Relaxed structures: P63/mmc Sc2O2S(0001) on Fm-3m PbS(100)

5 cells of Sc2O2S(0001) on 3 of PbS(100), with [1-100] along [001]; the film is strained by +1.1% and −2.7% in the plane and +0.7% along its normal. The learned potential PET-MAD placed the film on the substrate, for up to three pairs of terminations. DFT then relaxed up to 6 Å on each side of the interface, with the rest of the substrate held and the rest of the film rigid, and the same atoms of each slab alone.

The strained slab of P63/mmc Sc2O2S(0001) alone (30 O, 15 S and 30 Sc atoms), relaxed in r2SCAN+rVV10:
75
Lattice="4.2033 4.2033 0 -8.4066 4.2033 0 0 0 30.72" pbc="T T F"
O -1.89 3.124 6.693
O 1.474 3.963 6.695
O -7.776 4.805 6.696
O -4.413 5.647 6.694
O -1.049 6.487 6.693
Sc -1.322 1.171 7.281
Sc -3.846 3.692 7.282
Sc -0.483 4.534 7.282
Sc -6.367 6.216 7.281
Sc -3.005 7.055 7.282
S -3.285 1.723 9.071
S 0.077 2.563 9.073
S -5.807 4.244 9.072
S -2.444 5.084 9.071
S -4.967 7.607 9.072
Sc -1.316 1.168 10.868
Sc -3.838 3.691 10.868
Sc -0.475 4.531 10.868
Sc -6.36 6.212 10.867
Sc -2.998 7.053 10.868
O -1.893 3.113 11.393
O 1.47 3.953 11.393
O -7.778 4.793 11.393
O -4.415 5.635 11.393
O -1.052 6.476 11.393
O -1.295 1.19 13.026
O -3.817 3.712 13.026
O -0.454 4.553 13.026
O -6.339 6.234 13.026
O -2.976 7.074 13.026
Sc -1.872 3.134 13.559
Sc 1.491 3.975 13.559
Sc -7.756 4.816 13.559
Sc -4.394 5.656 13.559
Sc -1.031 6.497 13.559
S -3.266 1.74 15.359
S 0.096 2.581 15.359
S -5.788 4.262 15.359
S -2.425 5.103 15.359
S -4.947 7.625 15.359
Sc -1.874 3.133 17.16
Sc 1.489 3.974 17.16
Sc -7.758 4.814 17.16
Sc -4.396 5.655 17.16
Sc -1.033 6.496 17.16
O -1.296 1.189 17.692
O -3.817 3.711 17.692
O -0.455 4.551 17.692
O -6.34 6.233 17.692
O -2.977 7.073 17.692
O -1.898 3.112 19.329
O 1.465 3.952 19.329
O -7.782 4.793 19.329
O -4.42 5.634 19.329
O -1.057 6.474 19.329
Sc -1.32 1.166 19.853
Sc -3.842 3.688 19.853
Sc -0.479 4.529 19.853
Sc -6.364 6.21 19.853
Sc -3.001 7.051 19.853
S -3.288 1.721 21.65
S 0.075 2.562 21.65
S -5.81 4.243 21.65
S -2.447 5.084 21.65
S -4.969 7.606 21.65
Sc -1.321 1.17 23.44
Sc -3.843 3.692 23.44
Sc -0.481 4.532 23.44
Sc -6.365 6.214 23.44
Sc -3.003 7.054 23.44
O -1.892 3.123 24.027
O 1.471 3.963 24.027
O -7.777 4.804 24.027
O -4.414 5.644 24.027
O -1.051 6.485 24.027
